Relaxed structures from a DFT study of interstitial H in amorphous In-Zn oxide (In:Zn = 5:1)

They can include metastable forms and reference structures, such as a clean host or a free molecule. Learned potentials proposed many of the starting structures, and made any amorphous part.

A periodic cell (HIn60O102Zn12, charge +1), relaxed in HSE06:
175
Lattice="13.2563 0 0 0 13.2563 0 0 0 13.2563" pbc="T T T"
O 3.205 12.347 0.041
O 2.386 2.032 0.098
In 11.871 6.147 0.132
In 1.557 8.339 0.101
O 10.031 1.541 0.251
In 0.91 3.542 0.719
O 10.778 11.929 0.708
O 7.378 7.339 0.792
O 11.365 8.181 0.904
O 3.11 9.697 0.9
In 11.878 0.635 0.988
In 3.934 5.294 0.995
O 9.873 5.952 0.989
O 0.254 9.822 1.016
O 7.782 3.679 1.141
Zn 9.331 8.172 1.128
In 4.173 1.202 1.161
O 0.65 13.044 1.171
O 2.665 7.016 1.313
In 1.748 11.285 1.366
In 6.372 11.21 1.479
O 13.051 2.258 1.916
In 9.278 2.327 2.042
O 4.811 3.238 1.995
O 2.332 4.319 1.966
O 12.949 5.176 1.98
O 5.309 12.931 2.337
In 3.802 8.472 2.38
O 7.973 11.819 2.62
Zn 1.366 6.055 2.681
O 4.855 6.57 2.714
O 5.764 9.373 2.685
O 10.573 0.659 2.755
In 6.807 7.261 2.788
In 12.28 8.572 2.807
In 10.065 11.736 2.788
O 2.978 1.258 2.898
In 6.607 3.724 2.976
O 8.766 7.84 3.015
In 0.926 0.747 3.075
In 9.665 5.798 3.082
O 10.678 9.799 3.111
O 7.596 1.904 3.221
O 10.303 3.797 3.167
O 0.8 7.81 3.283
O 2.524 11.263 3.267
In 12.346 3.684 3.354
O 7.627 5.439 3.503
In 3.347 3.385 3.56
O 12.881 12.413 3.638
In 6.997 0.018 3.738
O 11.164 7.056 4.097
In 3.806 12.791 4.069
O 2.506 5.369 4.332
O 3.258 8.326 4.39
O 12.932 1.877 4.495
O 5.146 4.222 4.56
In 11.45 0.35 4.732
In 9.665 8.726 4.68
In 6.105 9.744 4.74
In 4.253 6.403 4.793
In 0.964 11.26 4.768
O 5.491 11.688 4.863
O 10.201 12.022 4.859
H 3.168 9.141 4.962
O 1.933 13.131 5.037
Zn 1.215 8.196 5.147
O 8.048 9.96 5.128
O 12.958 9.591 5.151
O 2.243 2.794 5.267
O 12.689 4.587 5.263
O 5.791 7.815 5.388
O 4.786 0.896 5.483
O 7.799 0.072 5.637
In 1.462 4.682 6.019
In 11.768 6.431 6.046
O 2.231 9.992 5.958
O 8.054 3.63 6.075
In 0.836 1.222 6.157
O 10.564 1.686 6.176
O 9.523 7.024 6.193
In 6.12 4.388 6.36
O 0.93 6.684 6.42
In 8.929 11.45 6.36
Zn 11.672 3.323 6.481
O 10.116 9.647 6.65
In 8.499 1.753 6.745
In 3.606 2.102 6.678
In 5.915 12.824 6.719
O 12.731 12.882 6.663
O 4.327 5.919 6.85
In 12.129 9.743 7.005
In 8.958 5.199 7.119
O 10.979 4.875 7.41
O 12.989 2.386 7.51
O 7.034 5.858 7.466
O 4.997 3.231 7.632
In 5.66 7.442 7.563
O 12.068 7.764 7.644
O 7.297 11.564 7.7
O 2.298 0.964 7.806
O 2.219 3.852 7.806
In 2.952 10.271 7.808
In 9.062 8.213 7.884
O 4.529 11.758 7.924
In 11.3 0.713 8.011
O 6.92 1.007 7.987
O 9.999 12.164 8.202
O 7.102 8.706 8.303
Zn 0.439 12.399 8.33
In 0.7 7.124 8.453
O 4.411 8.912 8.507
O 9.487 1.505 8.69
In 3.782 4.91 8.694
O 12.552 10.763 8.729
O 1.609 8.894 8.987
In 1.138 2.2 9.072
O 7.615 3.633 9.076
O 9.211 6.244 9.057
In 6.106 10.433 9.07
O 1.959 11.571 9.119
In 8.238 12.959 9.249
In 5.962 2.354 9.309
O 12.842 0.566 9.428
O 13.062 5.719 9.612
O 5.311 6.148 9.609
O 9.722 9.085 9.601
In 11.069 5.427 9.692
O 2.459 6.321 9.703
In 3.654 12.752 9.659
In 10.705 10.83 9.804
In 7.322 5.567 9.909
O 5.357 0.569 10.164
In 3.368 8.173 10.197
O 4.533 3.611 10.27
In 9.004 2.751 10.428
O 10.91 3.471 10.4
In 0.668 10.251 10.446
O 7.592 11.259 10.352
O 4.532 10.95 10.508
O 2.488 0.938 10.672
O 1.179 3.306 10.756
O 10.425 12.465 11.05
O 8.103 0.964 11.076
Zn 12.256 13.067 11.126
In 1.121 5.407 11.239
O 11.961 9.764 11.236
In 9.555 7.983 11.286
Zn 12.385 2.905 11.467
Zn 4.628 5.721 11.466
O 7.69 6.998 11.457
In 3.229 2.754 11.578
O 7.832 4.129 11.637
O 10.747 6.376 11.569
O 2.237 9.376 11.611
O 0.434 11.887 11.723
Zn 6.301 0.335 11.832
O 4.493 7.723 11.879
Zn 7.695 10.581 12.116
O 2.951 4.831 12.322
O 12.747 1.245 12.376
In 3.994 10.491 12.409
In 1.52 0.254 12.458
O 0.398 6.952 12.475
O 12.895 4.388 12.609
Zn 6.257 7.947 12.585
In 9.246 13.118 12.623
O 5.264 1.783 12.746
O 9.24 9.462 12.771
Zn 6.42 3.305 12.962
O 5.653 5.163 13.072
O 6 9.991 13.062
O 7.334 12.385 13.069
In 8.087 5.509 13.2
In 11.623 10.113 13.215

A periodic cell (HIn60O102Zn12, charge -1), relaxed in r2SCAN:
175
Lattice="13.2563 0 0 0 13.2563 0 0 0 13.2563" pbc="T T T"
O 3.255 12.334 0.033
O 2.433 1.977 0.108
In 11.907 6.159 0.138
O 10.082 1.621 0.157
In 1.529 8.327 0.154
O 10.747 12.002 0.657
In 1.11 3.589 0.776
In 11.903 0.675 0.913
O 7.396 7.347 0.869
O 11.386 8.187 0.928
O 9.922 5.954 1.001
O 3.105 9.672 0.96
O 0.22 9.86 1.008
In 4.208 0.868 1.128
O 7.818 3.674 1.087
In 4.089 5.472 1.051
O 0.638 13.022 1.142
Zn 9.35 8.206 1.159
O 2.672 6.984 1.276
In 1.751 11.28 1.354
In 6.458 11.079 1.623
O 13.105 2.289 1.86
H 5.263 4.344 1.909
In 9.411 2.437 1.984
O 2.678 4.136 2.044
O 13.158 5.17 1.977
O 5.208 12.595 2.432
O 7.96 12.094 2.601
O 10.647 0.741 2.696
O 5.36 2.012 2.69
Zn 1.491 6.062 2.658
In 3.51 8.64 2.707
O 2.907 1.019 2.801
O 4.771 6.806 2.763
In 12.356 8.668 2.83
O 5.738 9.416 2.814
In 10.038 11.848 2.759
In 6.77 7.341 2.906
In 6.693 3.731 2.969
O 8.786 7.896 3.035
O 1.018 7.966 3.03
O 10.674 9.89 3.047
In 0.855 0.729 3.051
O 10.417 3.906 3.119
In 9.688 5.873 3.118
In 12.442 3.714 3.34
O 2.434 11.017 3.316
In 6.827 0.439 3.518
O 7.997 2.13 3.462
In 3.62 2.986 3.527
O 7.656 5.491 3.536
O 12.752 12.378 3.568
O 11.252 7.117 4.065
In 3.72 12.632 4.111
O 2.34 5.587 4.362
O 12.931 1.901 4.472
O 5.087 4.268 4.525
In 11.412 0.405 4.731
In 9.708 8.818 4.66
In 0.8 11.219 4.712
In 4.179 6.447 4.796
O 3.25 8.42 4.77
O 10.118 12.105 4.84
In 5.973 9.683 4.902
O 1.811 13.103 4.931
Zn 1.354 7.975 4.982
O 13.008 9.346 4.975
O 2.288 2.792 5.193
O 7.986 9.95 5.152
O 12.672 4.592 5.268
O 5.939 7.655 5.337
O 4.979 11.393 5.277
O 7.574 0.081 5.481
O 4.672 0.869 5.457
In 1.462 4.659 5.985
In 0.821 1.225 6.136
O 10.508 1.759 6.132
O 8.021 3.667 6.058
In 11.794 6.481 6.052
O 9.554 7.026 6.152
In 6.092 4.45 6.316
In 8.889 11.457 6.328
O 0.848 6.674 6.431
Zn 11.646 3.349 6.476
In 8.431 1.726 6.588
O 10.248 9.699 6.592
O 12.599 12.97 6.591
In 3.578 2.127 6.719
O 1.199 10.751 6.724
In 5.83 12.802 6.686
O 4.31 5.915 6.866
In 12.359 9.744 6.966
In 8.953 5.2 7.128
O 10.992 4.901 7.427
O 12.982 2.424 7.505
O 7.029 5.862 7.51
In 5.661 7.45 7.535
O 5.025 3.243 7.624
O 12.044 7.803 7.713
O 7.271 11.592 7.68
O 2.247 0.913 7.762
O 2.253 3.808 7.775
In 9.131 8.249 7.836
In 2.891 10.361 7.815
O 6.901 1.016 7.938
In 11.292 0.739 7.997
O 4.501 11.79 8.041
O 7.119 8.732 8.234
O 9.952 12.195 8.152
Zn 0.511 12.268 8.156
O 4.37 8.95 8.403
In 0.695 7.12 8.474
O 9.468 1.544 8.641
In 3.796 4.905 8.7
O 12.517 10.78 8.776
O 9.234 6.29 9.045
O 1.606 8.892 9.002
In 1.126 2.128 9.099
O 7.646 3.68 9.066
In 6.128 10.431 9.067
In 8.224 13.004 9.225
In 6.009 2.368 9.298
O 1.964 11.576 9.317
O 12.899 0.484 9.354
O 13.099 5.673 9.614
O 5.307 6.22 9.624
O 9.62 9.146 9.594
In 11.087 5.44 9.668
O 2.491 6.325 9.724
In 10.665 10.866 9.753
In 3.691 12.691 9.81
In 7.342 5.62 9.927
O 5.39 0.583 10.206
In 3.368 8.229 10.164
O 4.572 3.622 10.271
In 9.056 2.778 10.402
O 10.986 3.47 10.385
O 7.623 11.284 10.35
In 0.621 10.252 10.481
O 4.601 10.858 10.577
O 2.512 0.949 10.681
O 1.238 3.307 10.752
O 10.411 12.532 10.986
O 8.091 1.018 11.059
Zn 12.263 13.064 11.053
O 11.858 9.7 11.235
In 1.159 5.404 11.261
In 9.67 8.056 11.304
Zn 4.6 5.801 11.445
Zn 12.45 2.949 11.489
O 7.768 7.061 11.479
In 3.308 2.751 11.63
O 7.904 4.164 11.617
O 10.772 6.367 11.566
O 2.207 9.362 11.646
O 0.337 11.848 11.82
Zn 6.323 0.379 11.869
O 4.544 7.895 11.872
Zn 7.71 10.631 12.128
O 12.778 1.244 12.297
In 1.51 0.242 12.438
O 2.987 4.851 12.374
O 0.377 6.991 12.421
In 4.09 10.274 12.466
Zn 6.333 7.943 12.615
In 9.245 13.158 12.604
O 12.984 4.383 12.666
O 5.26 1.844 12.795
O 9.268 9.515 12.818
Zn 6.461 3.358 12.895
O 5.738 5.258 12.918
O 6.12 9.949 13.132
O 7.324 12.43 13.075
In 8.125 5.554 13.203
In 11.595 10.156 13.221

A periodic cell (HIn60O102Zn12, charge -1), relaxed in HSE06:
175
Lattice="13.2563 0 0 0 13.2563 0 0 0 13.2563" pbc="T T T"
O 2.424 1.995 0.095
In 11.907 6.181 0.108
O 3.248 12.339 0.055
O 10.088 1.591 0.18
In 1.532 8.333 0.194
O 10.759 11.975 0.677
In 1.087 3.58 0.792
O 7.41 7.328 0.84
In 11.911 0.656 0.935
O 11.387 8.215 0.926
In 4.084 5.449 1.042
O 9.938 5.966 0.973
O 3.12 9.681 0.977
O 0.242 9.876 0.995
In 4.207 0.884 1.147
O 7.832 3.69 1.089
Zn 9.353 8.207 1.128
O 0.639 13.021 1.158
O 2.718 7.003 1.298
In 1.762 11.288 1.369
In 6.455 11.098 1.614
O 13.107 2.272 1.876
H 5.261 4.313 1.904
In 9.421 2.434 1.976
O 2.687 4.128 2.018
O 13.18 5.124 1.989
O 5.224 12.614 2.429
In 3.629 8.593 2.646
O 7.954 12.082 2.608
O 10.646 0.726 2.699
O 5.353 2.019 2.732
Zn 1.498 6.052 2.661
O 2.908 1.04 2.805
O 4.834 6.773 2.765
In 12.316 8.673 2.843
O 5.778 9.404 2.802
In 10.025 11.845 2.773
In 6.809 7.32 2.865
In 6.7 3.734 2.968
O 0.921 7.909 3
O 8.799 7.897 3.015
In 0.865 0.729 3.065
O 10.433 3.91 3.082
In 9.706 5.869 3.081
O 10.669 9.9 3.102
In 12.443 3.702 3.348
O 2.419 11.1 3.325
O 7.995 2.129 3.418
In 6.839 0.443 3.516
In 3.626 3.02 3.527
O 7.689 5.488 3.51
O 12.761 12.401 3.6
O 11.221 7.106 4.085
In 3.722 12.662 4.123
O 2.389 5.564 4.346
O 12.92 1.907 4.478
O 5.119 4.28 4.533
In 11.406 0.411 4.731
O 3.241 8.4 4.664
In 9.689 8.799 4.67
In 0.816 11.254 4.731
In 4.198 6.458 4.8
O 10.084 12.143 4.844
Zn 1.348 7.994 4.926
In 5.993 9.695 4.885
O 1.812 13.143 4.947
O 13.033 9.382 4.973
O 2.295 2.807 5.179
O 7.993 9.939 5.169
O 5.006 11.404 5.248
O 12.683 4.596 5.269
O 5.896 7.701 5.39
O 7.551 0.126 5.48
O 4.643 0.849 5.503
In 1.478 4.675 5.961
In 11.802 6.474 6.046
In 0.796 1.24 6.14
O 10.5 1.755 6.138
O 8.017 3.665 6.099
O 9.537 7.057 6.175
In 6.084 4.436 6.339
In 8.904 11.446 6.335
O 0.876 6.681 6.412
Zn 11.644 3.353 6.482
In 8.428 1.726 6.614
O 10.253 9.699 6.592
O 12.592 12.979 6.592
In 3.547 2.129 6.712
O 1.231 10.757 6.726
In 5.835 12.797 6.682
O 4.319 5.913 6.87
In 12.362 9.742 6.95
In 8.948 5.232 7.109
O 10.978 4.92 7.406
O 12.962 2.417 7.517
O 7.024 5.857 7.508
O 5.006 3.221 7.613
In 5.655 7.445 7.557
O 2.242 3.829 7.747
O 12.08 7.803 7.666
O 7.273 11.582 7.656
O 2.214 0.94 7.759
In 9.103 8.271 7.837
In 2.891 10.365 7.848
In 11.283 0.727 7.99
O 6.903 0.994 7.957
O 4.509 11.784 8.054
O 9.948 12.186 8.17
Zn 0.509 12.263 8.155
O 7.105 8.728 8.265
In 0.706 7.123 8.45
O 4.356 8.944 8.426
O 9.47 1.533 8.64
In 3.779 4.898 8.691
O 12.528 10.764 8.757
O 9.222 6.269 9.046
O 1.602 8.888 9.021
In 1.097 2.115 9.099
O 7.596 3.646 9.094
In 6.111 10.443 9.056
In 8.221 12.99 9.222
O 12.877 0.48 9.348
In 5.968 2.345 9.287
O 1.973 11.582 9.324
O 13.079 5.731 9.63
O 5.308 6.175 9.619
O 9.671 9.128 9.582
In 11.079 5.443 9.668
O 2.485 6.323 9.718
In 10.697 10.854 9.753
In 3.698 12.687 9.834
In 7.333 5.59 9.92
O 5.383 0.583 10.226
O 4.518 3.586 10.244
In 3.346 8.222 10.175
O 7.597 11.281 10.329
In 9.034 2.769 10.388
O 10.948 3.491 10.405
In 0.643 10.265 10.492
O 4.594 10.867 10.593
O 2.504 0.941 10.691
O 1.207 3.312 10.725
O 10.434 12.487 11.01
O 8.125 0.996 11.058
Zn 12.279 13.063 11.062
O 11.908 9.74 11.237
In 1.144 5.409 11.256
In 9.617 8.037 11.279
Zn 4.584 5.8 11.438
Zn 12.417 2.952 11.513
O 10.782 6.404 11.548
O 7.75 7.035 11.459
In 3.252 2.765 11.609
O 7.905 4.161 11.619
O 2.208 9.351 11.668
O 0.375 11.869 11.81
Zn 6.348 0.394 11.881
O 4.544 7.887 11.851
Zn 7.694 10.635 12.114
O 12.767 1.243 12.316
O 2.969 4.859 12.352
In 1.513 0.249 12.461
O 0.407 6.975 12.472
In 4.076 10.281 12.469
Zn 6.329 7.938 12.602
In 9.273 13.145 12.602
O 12.985 4.391 12.668
O 5.284 1.82 12.836
O 9.251 9.492 12.776
Zn 6.451 3.363 12.918
O 5.715 5.251 12.918
O 6.099 9.961 13.14
O 7.366 12.416 13.069
In 8.133 5.538 13.192
In 11.623 10.159 13.212

A periodic cell (HIn60O102Zn12, charge -1), relaxed in r2SCAN:
175
Lattice="13.2563 0 0 0 13.2563 0 0 0 13.2563" pbc="T T T"
O 2.476 1.963 0.016
In 11.661 10.132 0.049
In 7.942 5.495 0.059
O 3.187 12.395 0.1
O 9.937 1.567 0.158
In 12.002 6.208 0.202
In 1.11 3.503 0.551
O 10.683 11.983 0.623
In 11.824 0.678 0.889
O 7.02 7.287 0.905
O 11.434 8.134 0.935
O 3.071 9.672 0.861
O 9.739 6.062 1.035
In 4.135 1.187 1.187
In 4.043 5.171 1.194
O 0.604 13.063 1.152
O 7.721 3.631 1.252
Zn 9.388 8.182 1.309
In 1.664 11.25 1.257
In 6.283 11.525 1.294
O 0.007 10.042 1.398
O 2.929 6.972 1.582
O 13.069 2.325 1.786
In 9.238 2.298 2.046
O 4.763 3.143 2.012
O 12.898 5.354 2.013
H 5.487 9.351 2.04
O 2.262 4.265 2.057
O 5.26 13.098 2.466
O 7.911 11.954 2.552
O 10.578 0.693 2.704
Zn 1.393 5.997 2.678
In 10.007 11.759 2.73
In 12.335 8.663 2.834
In 2.953 8.829 2.822
O 2.885 1.224 2.901
O 5.274 8.893 2.879
In 0.834 0.761 3.026
In 6.642 7.022 2.959
O 10.494 9.747 2.96
In 6.519 3.629 3.099
O 10.31 3.786 3.104
O 4.951 5.823 3.083
In 9.621 5.765 3.142
O 8.601 7.755 3.095
In 12.365 3.711 3.244
O 0.987 7.861 3.187
O 2.447 10.968 3.274
O 7.655 1.881 3.376
In 3.305 3.342 3.625
O 12.765 12.388 3.6
In 6.947 0.018 3.846
O 7.622 5.284 3.776
O 11.158 7.11 4.071
In 3.763 12.788 4.09
O 12.92 1.879 4.451
O 2.378 5.278 4.463
In 11.406 0.366 4.727
In 9.649 8.703 4.666
In 0.796 11.189 4.701
O 5.101 3.565 4.79
In 3.993 6.557 4.849
In 6.026 9.686 4.759
O 10.116 12.037 4.818
O 3.066 8.439 4.904
O 5.433 11.613 4.854
O 1.861 13.017 4.919
O 12.912 9.362 4.965
O 12.55 4.578 5.186
Zn 1.156 7.975 5.154
O 7.991 9.924 5.158
O 2.245 2.685 5.308
O 5.857 7.725 5.311
O 4.792 0.793 5.528
O 7.754 13.219 5.762
In 0.922 1.169 6.129
O 8.077 3.605 6.123
In 1.276 4.458 6.134
In 11.735 6.415 6.05
O 10.538 1.68 6.215
In 6.178 4.557 6.205
O 9.56 6.931 6.215
In 8.9 11.381 6.385
Zn 11.639 3.28 6.451
O 0.822 6.547 6.459
O 10.22 9.635 6.599
O 12.647 13.005 6.622
In 3.795 2.245 6.654
O 1.135 10.663 6.73
In 8.444 1.716 6.761
O 4.411 6.012 6.822
In 5.845 12.719 6.802
In 12.31 9.758 7.013
O 0.054 2.736 7.273
In 8.991 5.095 7.256
O 11.035 4.823 7.487
O 7.087 5.894 7.486
In 5.768 7.542 7.536
O 5.157 3.415 7.669
O 12.054 7.784 7.671
O 2.438 0.998 7.775
O 2.42 3.838 7.827
O 4.235 11.858 7.781
In 9.266 8.158 7.915
In 2.832 10.296 7.878
O 7.186 11.492 7.874
In 11.225 0.599 8.029
O 6.854 0.984 8.065
O 9.943 12.126 8.134
Zn 0.45 12.232 8.186
O 7.276 8.658 8.389
In 0.688 7.107 8.481
O 4.514 9.105 8.555
O 9.462 1.504 8.718
In 3.897 5.017 8.656
O 12.45 10.795 8.841
In 1.198 2.242 9.012
O 1.639 8.846 9.037
O 7.808 3.771 9.093
O 9.27 6.24 9.131
In 8.256 12.958 9.239
O 12.907 0.618 9.266
In 6.124 2.553 9.297
O 1.923 11.584 9.314
In 3.548 12.969 9.445
In 6.371 10.283 9.472
O 13.107 5.656 9.614
O 5.328 6.457 9.558
In 11.112 5.388 9.738
O 2.491 6.3 9.675
O 9.887 8.929 9.68
In 7.318 5.679 9.913
In 10.575 10.82 9.91
In 3.586 8.054 10.134
O 4.884 1.21 10.161
O 10.958 3.42 10.414
O 4.648 3.915 10.375
O 8.201 11.146 10.386
In 9.042 2.731 10.54
In 0.69 10.221 10.522
O 2.3 0.94 10.628
O 1.193 3.311 10.737
O 5.008 11.823 10.686
O 10.499 12.672 10.914
O 7.894 0.97 10.985
Zn 12.371 13.092 10.992
In 1.194 5.377 11.233
O 11.944 9.749 11.322
Zn 12.487 2.945 11.435
In 9.638 7.912 11.421
In 3.468 2.546 11.463
O 2.651 9.527 11.452
Zn 6.022 0.181 11.551
Zn 4.56 5.446 11.601
O 10.904 6.347 11.631
O 7.737 6.904 11.572
O 6.032 9.545 11.62
O 7.824 4.034 11.723
O 0.38 11.827 11.849
O 4.219 7.328 12.05
Zn 7.756 10.432 12.163
O 12.76 1.255 12.309
O 0.69 7.037 12.448
In 4.237 10.723 12.378
In 1.5 0.244 12.451
O 2.865 4.638 12.527
Zn 6.15 7.816 12.518
In 9.199 13.107 12.499
O 12.947 4.436 12.625
O 5.297 1.655 12.754
O 7.307 12.301 12.845
O 9.24 9.358 12.915
Zn 6.496 3.133 12.99
O 5.681 4.987 13.142
In 2.39 7.971 13.06

A periodic cell (HIn60O102Zn12, charge -1), relaxed in HSE06:
175
Lattice="13.2563 0 0 0 13.2563 0 0 0 13.2563" pbc="T T T"
O 2.479 1.956 0.032
In 7.965 5.439 0.024
In 11.679 10.127 0.036
O 3.151 12.352 0.102
O 9.947 1.532 0.193
In 12.019 6.222 0.181
In 1.125 3.521 0.56
O 10.69 11.957 0.634
O 7.063 7.242 0.83
In 11.835 0.665 0.903
O 11.438 8.141 0.936
O 3.053 9.639 0.867
O 9.751 6.048 0.997
In 4.141 1.226 1.227
In 4.06 5.158 1.228
Zn 9.382 8.143 1.239
O 0.601 13.055 1.171
O 7.734 3.627 1.299
In 1.668 11.241 1.274
In 6.271 11.56 1.296
O 0.004 10.054 1.387
O 2.941 6.953 1.57
O 13.094 2.327 1.789
O 12.917 5.342 1.991
In 9.259 2.298 2.056
O 4.79 3.154 2.058
O 2.292 4.25 2.071
H 5.5 9.369 2.051
O 5.275 13.135 2.499
O 7.905 11.941 2.563
O 10.6 0.684 2.704
Zn 1.405 5.992 2.672
In 10.001 11.761 2.728
In 12.344 8.688 2.827
In 2.947 8.812 2.81
O 2.89 1.234 2.92
In 6.683 7.016 2.865
O 5.323 8.889 2.879
In 0.843 0.765 3.029
O 8.613 7.789 3.045
O 10.539 9.78 3.014
In 6.567 3.634 3.134
O 10.336 3.798 3.079
In 9.651 5.778 3.093
O 4.981 5.883 3.083
In 12.381 3.714 3.226
O 0.973 7.857 3.163
O 2.449 10.959 3.274
O 7.689 1.876 3.389
O 12.799 12.402 3.64
In 3.334 3.353 3.66
O 7.675 5.318 3.716
In 6.986 0.018 3.851
O 11.15 7.106 4.061
In 3.784 12.827 4.118
O 12.919 1.881 4.442
O 2.417 5.279 4.469
In 9.645 8.713 4.643
In 11.413 0.366 4.726
In 6.044 9.714 4.743
In 0.836 11.198 4.709
O 5.153 3.608 4.771
O 10.075 12.088 4.804
In 4.03 6.565 4.851
O 3.059 8.409 4.859
O 5.434 11.632 4.871
O 1.884 13.03 4.93
O 12.95 9.378 4.967
Zn 1.161 7.962 5.135
O 12.578 4.589 5.159
O 7.999 9.928 5.16
O 2.255 2.69 5.319
O 5.8 7.811 5.401
O 4.758 0.807 5.595
O 7.733 13.241 5.782
In 11.751 6.424 6.023
In 0.9 1.175 6.113
In 1.288 4.466 6.119
O 10.53 1.682 6.213
O 8.049 3.612 6.174
O 9.56 6.989 6.196
In 6.133 4.512 6.289
Zn 11.647 3.287 6.423
In 8.898 11.396 6.375
O 0.835 6.54 6.461
O 10.226 9.661 6.586
O 12.636 13.021 6.622
In 3.725 2.209 6.722
O 1.159 10.681 6.735
In 8.443 1.721 6.782
O 4.426 5.969 6.811
In 5.838 12.73 6.825
In 12.317 9.773 6.989
In 9 5.162 7.163
O 0.047 2.737 7.258
O 11.021 4.846 7.424
O 7.087 5.905 7.478
In 5.738 7.559 7.532
O 12.076 7.801 7.615
O 5.105 3.371 7.7
O 2.365 0.983 7.798
O 2.397 3.836 7.823
O 4.232 11.89 7.831
In 9.262 8.202 7.894
In 2.834 10.325 7.904
O 7.174 11.479 7.862
In 11.208 0.598 8.015
O 6.856 0.983 8.092
O 9.928 12.136 8.132
Zn 0.448 12.242 8.19
O 7.271 8.616 8.431
In 0.674 7.126 8.469
O 4.5 9.118 8.566
O 9.455 1.51 8.717
In 3.855 5.018 8.659
O 12.448 10.792 8.817
In 1.148 2.236 9.009
O 1.633 8.852 9.038
O 9.287 6.246 9.071
O 7.726 3.789 9.17
In 8.253 12.948 9.239
O 12.87 0.621 9.261
In 6.092 2.542 9.323
O 1.92 11.589 9.332
O 5.288 6.468 9.499
In 6.378 10.271 9.47
In 3.544 12.959 9.509
O 13.075 5.709 9.615
In 11.096 5.383 9.727
O 2.464 6.303 9.669
O 9.902 8.931 9.666
In 7.294 5.76 9.77
In 10.6 10.811 9.903
In 3.568 8.045 10.123
O 4.875 1.209 10.201
O 10.926 3.434 10.417
O 4.587 3.911 10.372
O 8.176 11.139 10.366
In 9.015 2.732 10.535
In 0.704 10.231 10.527
O 2.29 0.948 10.653
O 1.124 3.312 10.707
O 4.997 11.822 10.729
O 10.503 12.628 10.929
O 7.916 0.938 10.983
Zn 12.369 13.094 10.996
In 1.166 5.364 11.215
O 11.977 9.77 11.317
In 9.605 7.883 11.374
In 3.454 2.533 11.479
Zn 12.452 2.947 11.46
O 7.731 6.832 11.503
O 2.66 9.505 11.457
Zn 6.036 0.169 11.58
Zn 4.523 5.403 11.633
O 10.903 6.361 11.613
O 6.028 9.528 11.606
O 7.87 3.913 11.828
O 0.393 11.841 11.835
O 4.215 7.299 12.02
Zn 7.746 10.429 12.148
O 12.746 1.246 12.323
O 0.707 7.018 12.45
In 4.231 10.707 12.394
In 1.495 0.24 12.477
O 2.822 4.608 12.527
Zn 6.159 7.776 12.456
In 9.218 13.103 12.499
O 12.95 4.436 12.636
O 5.296 1.628 12.796
O 9.226 9.316 12.86
O 7.35 12.286 12.866
Zn 6.509 3.096 13.045
In 2.407 7.942 13.051
O 5.66 4.952 13.158
